Relaxed structures from a DFT study of a free-standing (100) film of 3 cation layers cut from polar orthorhombic (Pca21) Hf0.5Zr0.5O2; polar axis c, Hf and Zr in alternate planes, bare, faces named by its polarization as cut

They can include metastable forms, forms that only their symmetry keeps from distorting, and reference structures, such as a clean host or a free molecule. Many lattices were held, and may come from another functional. Learned potentials proposed many of the starting structures, and made any amorphous part.

A film (3 Hf, 12 O and 3 Zr atoms), relaxed in r2SCAN+rVV10:
18
Lattice="5.0387 0 0 0 5.0614 0 0 0 21.2" pbc="T T F"
O 4.962 0.135 6.993
O 2.461 2.575 7.021
Zr 1.187 3.909 7.87
Hf 3.708 1.355 8.005
O 4.98 2.677 8.824
O 2.503 5.047 8.882
O 5.023 0.116 9.644
O 2.551 2.458 9.685
Zr 3.853 3.771 10.538
Hf 1.333 1.208 10.681
O 0.014 2.493 11.537
O 2.594 4.981 11.574
O 0.087 5.031 12.331
O 2.484 2.394 12.366
Hf 3.785 1.156 13.239
Zr 1.266 3.696 13.29
O 5.013 2.439 14.192
O 2.571 4.953 14.207

A film (3 Hf, 12 O and 3 Zr atoms), relaxed in r2SCAN+rVV10:
18
Lattice="5.0387 0 0 0 5.0614 0 0 0 21.3" pbc="T T F"
O 4.94 0.37 6.982
O 2.429 2.736 7.083
Zr 1.17 4.148 7.833
Hf 3.699 1.544 8.067
O 4.964 2.94 8.762
O 2.533 0.087 8.936
O 0.006 0.357 9.65
O 2.661 2.505 9.806
Zr 3.945 3.935 10.519
Hf 1.422 1.275 10.779
O 0.148 2.693 11.483
O 2.577 4.925 11.664
O 0.061 0.069 12.366
O 2.446 2.296 12.508
Zr 1.17 3.647 13.286
Hf 3.673 1.04 13.388
O 4.916 2.421 14.201
O 2.464 4.842 14.318

A film (3 Hf, 12 O and 3 Zr atoms), relaxed in r2SCAN+rVV10:
18
Lattice="5.0387 0 0 0 5.0614 0 0 0 21.2" pbc="T T F"
O 5.018 0.022 7.013
O 2.534 2.5 7.012
Zr 1.257 3.791 7.898
Hf 3.776 1.261 7.997
O 0.002 2.559 8.87
O 2.511 5.024 8.87
O 5.015 0.045 9.653
O 2.538 2.474 9.652
Hf 1.26 1.257 10.625
Zr 3.779 3.788 10.579
O 2.554 0.017 11.55
O 5.005 2.498 11.55
O 2.483 2.517 12.33
O 0.037 5.058 12.33
Hf 3.779 1.256 13.208
Zr 1.26 3.787 13.295
O 2.55 0.001 14.188
O 5.009 2.51 14.187
